Relaxed surfaces of Sc3Sb2Se (Immm)

Miller indices refer to the conventional cell with roughly a = 4.0 Å, b = 5.8 Å, c = 12.2 Å. A slab's termination, or an adsorbate's site, needn't be the most stable one. Unless it was free, the lattice is the bulk crystal's, which may come from another functional.

A (010) slab (6 Sb, 9 Sc and 3 Se atoms), relaxed in RPBE:
18
Lattice="4.0904 0 0 0 12.3623 0 0 0 20.7406" pbc="T T F"
Sb 2.045 2.09 7.262
Sb 2.045 10.273 7.262
Se 2.045 6.181 7.418
Sc 0 4.164 7.59
Sc 0 8.199 7.59
Sc 0 0 7.682
Se 0 0 10.37
Sc 2.045 1.973 10.37
Sb 0 4.085 10.37
Sc 2.045 6.181 10.37
Sb 0 8.278 10.37
Sc 2.045 10.39 10.37
Sc 0 0 13.059
Sc 0 4.164 13.15
Sc 0 8.199 13.15
Se 2.045 6.181 13.323
Sb 2.045 2.09 13.478
Sb 2.045 10.273 13.478

A (010) slab with N added as an adsorbate (1 N, 12 Sb, 18 Sc and 6 Se atoms), relaxed in RPBE with the first 24 atoms held:
37
Lattice="8.1807 0 0 0 12.3623 0 0 0 20.7406" pbc="T T F"
Sb 2.045 2.09 6.012
Sb 6.136 2.09 6.012
Sb 2.045 10.273 6.012
Sb 6.136 10.273 6.012
Se 2.045 6.181 6.168
Se 6.136 6.181 6.168
Sc 0 4.164 6.34
Sc 4.09 4.164 6.34
Sc 0 8.199 6.34
Sc 4.09 8.199 6.34
Sc 0 0 6.432
Sc 4.09 0 6.432
Se 0 0 9.12
Se 4.09 0 9.12
Sc 2.045 1.973 9.12
Sc 6.136 1.973 9.12
Sb 0 4.085 9.12
Sb 4.09 4.085 9.12
Sc 2.045 6.181 9.12
Sc 6.136 6.181 9.12
Sb 0 8.278 9.12
Sb 4.09 8.278 9.12
Sc 2.045 10.39 9.12
Sc 6.136 10.39 9.12
Sc 4.287 0.06 11.791
Sc 7.991 0.058 11.792
Sc 4.103 4.14 11.893
Sc 8.171 4.14 11.893
Se 2.046 5.925 11.939
Se 6.136 6.149 12.026
Sc 0.301 8.243 12.034
Sc 3.81 8.239 12.032
Sb 2.047 2.032 12.165
Sb 6.14 10.187 12.225
Sb 6.139 2.155 12.321
Sb 2.051 10.726 12.286
N 2.057 8.695 12.873

A (010) slab with N added as an adsorbate (1 N, 12 Sb, 18 Sc and 6 Se atoms), relaxed in RPBE with the first 24 atoms held:
37
Lattice="8.1807 0 0 0 12.3623 0 0 0 20.7406" pbc="T T F"
Sb 2.045 2.09 6.012
Sb 6.136 2.09 6.012
Sb 2.045 10.273 6.012
Sb 6.136 10.273 6.012
Se 2.045 6.181 6.168
Se 6.136 6.181 6.168
Sc 0 4.164 6.34
Sc 4.09 4.164 6.34
Sc 0 8.199 6.34
Sc 4.09 8.199 6.34
Sc 0 0 6.432
Sc 4.09 0 6.432
Se 0 0 9.12
Se 4.09 0 9.12
Sc 2.045 1.973 9.12
Sc 6.136 1.973 9.12
Sb 0 4.085 9.12
Sb 4.09 4.085 9.12
Sc 2.045 6.181 9.12
Sc 6.136 6.181 9.12
Sb 0 8.278 9.12
Sb 4.09 8.278 9.12
Sc 2.045 10.39 9.12
Sc 6.136 10.39 9.12
Sc 4.09 0.245 11.791
Sc 4.09 4.08 11.908
Sc 0 4.209 11.901
Sc 4.09 7.887 11.886
Sc 0 12.116 11.904
Sc 0 8.475 11.998
Se 2.031 6.132 12.084
Se 6.15 6.132 12.084
Sb 1.963 2.1 12.245
Sb 6.217 2.1 12.245
Sb 2.391 10.264 12.217
Sb 5.79 10.264 12.217
N 0 10.296 12.77

A (010) slab (12 Sb, 18 Sc and 6 Se atoms), relaxed in RPBE with the first 24 atoms held:
36
Lattice="8.1807 0 0 0 12.3623 0 0 0 20.7406" pbc="T T F"
Sb 2.045 2.09 6.012
Sb 6.136 2.09 6.012
Sb 2.045 10.273 6.012
Sb 6.136 10.273 6.012
Se 2.045 6.181 6.168
Se 6.136 6.181 6.168
Sc 0 4.164 6.34
Sc 4.09 4.164 6.34
Sc 0 8.199 6.34
Sc 4.09 8.199 6.34
Sc 0 0 6.432
Sc 4.09 0 6.432
Se 0 0 9.12
Se 4.09 0 9.12
Sc 2.045 1.973 9.12
Sc 6.136 1.973 9.12
Sb 0 4.085 9.12
Sb 4.09 4.085 9.12
Sc 2.045 6.181 9.12
Sc 6.136 6.181 9.12
Sb 0 8.278 9.12
Sb 4.09 8.278 9.12
Sc 2.045 10.39 9.12
Sc 6.136 10.39 9.12
Sc 0.001 0 11.808
Sc 4.091 0 11.808
Sc 0.001 4.163 11.901
Sc 4.091 4.162 11.901
Sc 0.007 8.203 11.899
Sc 4.088 8.202 11.899
Se 2.046 6.179 12.079
Se 6.137 6.188 12.066
Sb 2.046 2.089 12.232
Sb 6.137 2.092 12.228
Sb 2.047 10.278 12.223
Sb 6.137 10.27 12.233

A (103) slab with N added as an adsorbate (1 N, 6 Sb, 9 Sc and 3 Se atoms), relaxed in RPBE with the first 12 atoms held:
19
Lattice="5.8406 0 0 -2.9203 8.7093 0 0 0 20.8441" pbc="T T F"
Sb 2.92 0.063 6.049
Sb 2.92 5.867 5.997
Se 0 2.928 6.323
Sc 0 5.793 6.349
Sc 2.92 2.956 6.42
Sc 0 0.113 6.511
Sb 0 5.853 9.141
Sc 2.92 5.943 9.147
Se 0 0.065 9.172
Sc 2.92 0.065 9.172
Sc 0 2.895 9.197
Sb 2.92 2.986 9.203
Sc 2.776 8.657 11.822
Se 2.708 6.009 11.917
Sc 3.453 3.243 12.131
Sc -0.155 5.82 12.052
Sb 2.834 0.135 12.235
Sb 0.544 2.733 12.395
N -0.885 4.227 12.976

A (103) slab (6 Sb, 9 Sc and 3 Se atoms), relaxed in RPBE with the first 12 atoms held:
18
Lattice="5.8406 0 0 -2.9203 8.7093 0 0 0 20.8441" pbc="T T F"
Sb 2.92 0.063 6.049
Sb 2.92 5.867 5.997
Se 0 2.928 6.323
Sc 0 5.793 6.349
Sc 2.92 2.956 6.42
Sc 0 0.113 6.511
Sb 0 5.853 9.141
Sc 2.92 5.943 9.147
Se 0 0.065 9.172
Sc 2.92 0.065 9.172
Sc 0 2.895 9.197
Sb 2.92 2.986 9.203
Sc -0.002 0.017 11.834
Sc -0.001 5.884 11.925
Sc 2.915 3.048 11.996
Se 2.917 5.912 12.019
Sb 2.918 0.069 12.292
Sb -0.005 2.971 12.345

A (010) slab with H added as an adsorbate (1 H, 12 Sb, 18 Sc and 6 Se atoms), relaxed in RPBE with the first 24 atoms held:
37
Lattice="8.1807 0 0 0 12.3623 0 0 0 20.7406" pbc="T T F"
Sb 2.045 2.09 6.012
Sb 6.136 2.09 6.012
Sb 2.045 10.273 6.012
Sb 6.136 10.273 6.012
Se 2.045 6.181 6.168
Se 6.136 6.181 6.168
Sc 0 4.164 6.34
Sc 4.09 4.164 6.34
Sc 0 8.199 6.34
Sc 4.09 8.199 6.34
Sc 0 0 6.432
Sc 4.09 0 6.432
Se 0 0 9.12
Se 4.09 0 9.12
Sc 2.045 1.973 9.12
Sc 6.136 1.973 9.12
Sb 0 4.085 9.12
Sb 4.09 4.085 9.12
Sc 2.045 6.181 9.12
Sc 6.136 6.181 9.12
Sb 0 8.278 9.12
Sb 4.09 8.278 9.12
Sc 2.045 10.39 9.12
Sc 6.136 10.39 9.12
Sc 4.09 0.004 11.814
Sc 0 12.34 11.812
Sc 0 4.156 11.906
Sc 0 8.196 11.897
Sc 4.09 8.182 11.911
Se 1.999 6.211 11.993
Se 6.182 6.211 11.993
Sc 4.09 4.192 12.139
Sb 2.024 2.063 12.195
Sb 6.156 2.063 12.195
Sb 2.055 10.264 12.218
Sb 6.126 10.264 12.218
H 4.09 4.594 13.933

A (010) slab with H added as an adsorbate (1 H, 12 Sb, 18 Sc and 6 Se atoms), relaxed in RPBE with the first 24 atoms held:
37
Lattice="8.1807 0 0 0 12.3623 0 0 0 20.7406" pbc="T T F"
Sb 2.045 2.09 6.012
Sb 6.136 2.09 6.012
Sb 2.045 10.273 6.012
Sb 6.136 10.273 6.012
Se 2.045 6.181 6.168
Se 6.136 6.181 6.168
Sc 0 4.164 6.34
Sc 4.09 4.164 6.34
Sc 0 8.199 6.34
Sc 4.09 8.199 6.34
Sc 0 0 6.432
Sc 4.09 0 6.432
Se 0 0 9.12
Se 4.09 0 9.12
Sc 2.045 1.973 9.12
Sc 6.136 1.973 9.12
Sb 0 4.085 9.12
Sb 4.09 4.085 9.12
Sc 2.045 6.181 9.12
Sc 6.136 6.181 9.12
Sb 0 8.278 9.12
Sb 4.09 8.278 9.12
Sc 2.045 10.39 9.12
Sc 6.136 10.39 9.12
Sc 0 0 11.813
Sc 4.09 0 11.831
Sc 4.09 4.078 11.886
Se 2.268 6.181 11.862
Se 5.913 6.181 11.862
Sc 4.09 8.285 11.886
Sc 0 4.48 12.039
Sc 0 7.882 12.039
Sb 1.99 2.119 12.216
Sb 6.191 2.119 12.216
Sb 1.99 10.243 12.216
Sb 6.191 10.243 12.216
H 0 6.181 13.215

A (010) slab with OH added as an adsorbate (1 H, 1 O, 12 Sb, 18 Sc and 6 Se atoms), relaxed in RPBE with the first 24 atoms held:
38
Lattice="8.1807 0 0 0 12.3623 0 0 0 20.7406" pbc="T T F"
Sb 2.045 2.09 6.012
Sb 6.136 2.09 6.012
Sb 2.045 10.273 6.012
Sb 6.136 10.273 6.012
Se 2.045 6.181 6.168
Se 6.136 6.181 6.168
Sc 0 4.164 6.34
Sc 4.09 4.164 6.34
Sc 0 8.199 6.34
Sc 4.09 8.199 6.34
Sc 0 0 6.432
Sc 4.09 0 6.432
Se 0 0 9.12
Se 4.09 0 9.12
Sc 2.045 1.973 9.12
Sc 6.136 1.973 9.12
Sb 0 4.085 9.12
Sb 4.09 4.085 9.12
Sc 2.045 6.181 9.12
Sc 6.136 6.181 9.12
Sb 0 8.278 9.12
Sb 4.09 8.278 9.12
Sc 2.045 10.39 9.12
Sc 6.136 10.39 9.12
Sc 4.091 0.02 11.81
Sc 0.001 12.359 11.807
Sc 4.091 4.148 11.899
Sc 0.001 4.161 11.901
Sc 4.091 8.206 11.899
Se 2.091 6.142 11.995
Se 6.092 6.143 11.996
Sb 2.038 2.089 12.23
Sb 6.144 2.089 12.231
Sb 2.069 10.298 12.176
Sb 6.114 10.298 12.177
Sc 0.002 8.152 12.371
O 0.008 7.964 14.238
H 0.007 8.398 15.099

A (010) slab with OH added as an adsorbate (1 H, 1 O, 12 Sb, 18 Sc and 6 Se atoms), relaxed in RPBE with the first 24 atoms held:
38
Lattice="8.1807 0 0 0 12.3623 0 0 0 20.7406" pbc="T T F"
Sb 2.045 2.09 6.012
Sb 6.136 2.09 6.012
Sb 2.045 10.273 6.012
Sb 6.136 10.273 6.012
Se 2.045 6.181 6.168
Se 6.136 6.181 6.168
Sc 0 4.164 6.34
Sc 4.09 4.164 6.34
Sc 0 8.199 6.34
Sc 4.09 8.199 6.34
Sc 0 0 6.432
Sc 4.09 0 6.432
Se 0 0 9.12
Se 4.09 0 9.12
Sc 2.045 1.973 9.12
Sc 6.136 1.973 9.12
Sb 0 4.085 9.12
Sb 4.09 4.085 9.12
Sc 2.045 6.181 9.12
Sc 6.136 6.181 9.12
Sb 0 8.278 9.12
Sb 4.09 8.278 9.12
Sc 2.045 10.39 9.12
Sc 6.136 10.39 9.12
Sc 4.098 0 11.831
Sc 8.176 0 11.814
Se 2.286 6.181 11.82
Se 5.866 6.181 11.83
Sc 4.085 4.062 11.88
Sc 4.085 8.301 11.88
Sc 0.022 4.485 12.109
Sc 0.022 7.878 12.109
Sb 1.989 2.113 12.223
Sb 6.199 2.127 12.227
Sb 1.989 10.249 12.223
Sb 6.199 10.236 12.227
O 0.04 6.181 13.543
H 7.41 6.181 14.085

A (103) slab with H added as an adsorbate (1 H, 6 Sb, 9 Sc and 3 Se atoms), relaxed in RPBE with the first 12 atoms held:
19
Lattice="5.8406 0 0 -2.9203 8.7093 0 0 0 20.8441" pbc="T T F"
Sb 2.92 0.063 6.049
Sb 2.92 5.867 5.997
Se 0 2.928 6.323
Sc 0 5.793 6.349
Sc 2.92 2.956 6.42
Sc 0 0.113 6.511
Sb 0 5.853 9.141
Sc 2.92 5.943 9.147
Se 0 0.065 9.172
Sc 2.92 0.065 9.172
Sc 0 2.895 9.197
Sb 2.92 2.986 9.203
Sc 0 0.001 11.85
Sc 2.92 3.042 12.012
Se 2.92 5.903 11.967
Sb 2.92 0.105 12.229
Sc 0 5.875 12.166
Sb 0 2.91 12.282
H 0 5.863 13.994

A (103) slab with H added as an adsorbate (1 H, 6 Sb, 9 Sc and 3 Se atoms), relaxed in RPBE with the first 12 atoms held:
19
Lattice="5.8406 0 0 -2.9203 8.7093 0 0 0 20.8441" pbc="T T F"
Sb 2.92 0.063 6.049
Sb 2.92 5.867 5.997
Se 0 2.928 6.323
Sc 0 5.793 6.349
Sc 2.92 2.956 6.42
Sc 0 0.113 6.511
Sb 0 5.853 9.141
Sc 2.92 5.943 9.147
Se 0 0.065 9.172
Sc 2.92 0.065 9.172
Sc 0 2.895 9.197
Sb 2.92 2.986 9.203
Sc -2.851 8.705 11.822
Se 3.116 5.997 11.854
Sc 0.295 5.753 12.029
Sc 2.464 3.226 12.103
Sb 2.949 0.058 12.246
Sb -0.435 2.834 12.157
H 1.346 4.516 13.22

A (103) slab with OH added as an adsorbate (1 H, 1 O, 6 Sb, 9 Sc and 3 Se atoms), relaxed in RPBE with the first 12 atoms held:
20
Lattice="5.8406 0 0 -2.9203 8.7093 0 0 0 20.8441" pbc="T T F"
Sb 2.92 0.063 6.049
Sb 2.92 5.867 5.997
Se 0 2.928 6.323
Sc 0 5.793 6.349
Sc 2.92 2.956 6.42
Sc 0 0.113 6.511
Sb 0 5.853 9.141
Sc 2.92 5.943 9.147
Se 0 0.065 9.172
Sc 2.92 0.065 9.172
Sc 0 2.895 9.197
Sb 2.92 2.986 9.203
Sc -2.919 8.707 11.827
Sc 2.921 3.054 11.996
Se 2.922 5.906 11.972
Sb 2.922 0.126 12.198
Sb 0 2.897 12.259
Sc 0.003 5.879 12.416
O 0.006 5.909 14.283
H 0.012 6.365 15.132

A (103) slab with OH added as an adsorbate (1 H, 1 O, 6 Sb, 9 Sc and 3 Se atoms), relaxed in RPBE with the first 12 atoms held:
20
Lattice="5.8406 0 0 -2.9203 8.7093 0 0 0 20.8441" pbc="T T F"
Sb 2.92 0.063 6.049
Sb 2.92 5.867 5.997
Se 0 2.928 6.323
Sc 0 5.793 6.349
Sc 2.92 2.956 6.42
Sc 0 0.113 6.511
Sb 0 5.853 9.141
Sc 2.92 5.943 9.147
Se 0 0.065 9.172
Sc 2.92 0.065 9.172
Sc 0 2.895 9.197
Sb 2.92 2.986 9.203
Se 3.159 6 11.822
Sc -2.836 8.698 11.816
Sb -0.509 2.797 12.089
Sc 0.302 5.78 12.109
Sc 2.405 3.274 12.202
Sb 2.955 0.072 12.265
O 1.41 4.635 13.62
H 0.799 4.137 14.193

A (105) slab (20 Sb, 30 Sc and 10 Se atoms), relaxed in r2SCAN+rVV10:
60
Lattice="5.7489 0 0 0 23.5454 0 0 0 25.3152" pbc="T T F"
Se 0 5.06 7.412
Sc 2.874 5.244 7.673
Sb 0 19.566 7.831
Sb 2.874 7.928 8.01
Sc 2.874 19.724 8.205
Sc 0 7.635 8.37
Sb 2.874 22.451 8.578
Sb 0 10.502 8.714
Sc 0 22.218 9.086
Sc 2.874 10.484 9.278
Se 0 1.4 9.556
Sc 0 13.138 9.718
Se 2.874 13.132 9.656
Sc 2.874 1.407 9.795
Sb 0 15.971 9.887
Sc 0 4.135 9.998
Sb 2.874 4.227 10.237
Sc 2.874 15.773 10.208
Sc 0 18.785 10.712
Sb 2.874 18.676 10.814
Sc 2.874 7.081 10.973
Sb 0 6.92 11.059
Sc 2.874 21.523 11.47
Sc 0 9.732 11.646
Se 0 21.482 11.632
Se 2.874 9.723 11.838
Sc 0 0.669 12.238
Sc 2.874 12.418 12.409
Sb 0 12.511 12.396
Sb 2.874 0.71 12.467
Sb 0 3.539 12.849
Sb 2.874 15.283 12.919
Sc 0 15.376 12.906
Sc 2.874 3.579 13.077
Se 0 18.071 13.477
Se 2.874 6.312 13.684
Sc 2.874 18.062 13.67
Sc 0 6.271 13.845
Sc 0 20.713 14.342
Sb 2.874 20.874 14.256
Sb 0 9.118 14.501
Sc 2.874 9.009 14.604
Sb 0 0.022 15.078
Sc 0 12.021 15.108
Sc 2.874 0.113 15.318
Sb 2.874 11.823 15.429
Sc 0 2.841 15.52
Sc 2.874 14.656 15.597
Se 0 14.662 15.659
Se 2.874 2.848 15.759
Sc 0 17.31 16.037
Sc 2.874 5.576 16.229
Sb 2.874 17.292 16.601
Sb 0 5.342 16.737
Sc 2.874 20.159 16.945
Sc 0 8.07 17.11
Sb 0 19.866 17.306
Sb 2.874 8.228 17.485
Sc 0 22.55 17.642
Se 2.874 22.734 17.903

A (105) slab (10 Sb, 15 Sc and 5 Se atoms), relaxed in r2SCAN+rVV10:
30
Lattice="5.7489 0 0 -2.8744 11.7727 0 0 0 24.6751" pbc="T T F"
Sb 0 7.1 7.188
Sc 2.874 7.323 7.776
Se 2.874 9.863 8.216
Sc 0 9.754 8.351
Sb 2.874 0.811 8.683
Sc 0 0.686 9.091
Sb 0 3.52 9.391
Sc 2.874 3.449 9.78
Sc 0 6.296 10.038
Se 2.874 6.269 10.224
Sc 2.874 9.02 10.877
Sb 0 9.064 11.026
Sc 2.874 0.131 11.685
Sb 0 0.011 11.808
Sc 0 2.832 12.338
Se 2.874 2.832 12.338
Sb 0 5.653 12.867
Sc 2.874 5.533 12.99
Sb 2.874 8.374 13.649
Sc 0 8.417 13.799
Se 0 11.168 14.451
Sc 2.874 11.142 14.637
Sc 2.874 2.215 14.895
Sb 0 2.145 15.284
Sc 0 4.979 15.584
Sb 2.874 4.853 15.992
Sc 2.874 7.683 16.324
Se 0 7.574 16.46
Sc 0 10.114 16.899
Sb 2.874 10.337 17.488
